Relaxed point defects in ErLaAl4 (P6/mmm)

Each is one defect in a periodic cell, named by the atoms that it adds and removes. Nearby atoms may have rearranged, and its site needn't be the most stable one. Unless it was free, the lattice is the bulk crystal's, which may come from another functional.

One interstitial H atom (Al12Er3HLa3), relaxed in r2SCAN with the lattice free:
19
Lattice="0 0 7.3817 6.8558 3.9582 0 -6.8558 3.9582 0" pbc="T T T"
Al -0.011 2.574 1.634
Al -4.571 5.206 1.591
Al -0.001 5.206 1.637
Al 4.57 5.206 1.637
Al -2.276 6.532 1.634
Al 2.284 6.514 1.634
La 2.284 3.835 3.688
La -2.331 3.913 3.688
H -4.571 5.206 3.688
La 0.044 7.871 3.688
Al -0.011 2.574 5.742
Al -0.001 5.206 5.74
Al 4.57 5.206 5.74
Al -2.276 6.532 5.742
Al 2.284 6.514 5.742
Al -4.571 5.206 5.786
Er -2.288 3.888 7.379
Er 2.284 3.885 7.379
Er 0.001 7.846 7.379
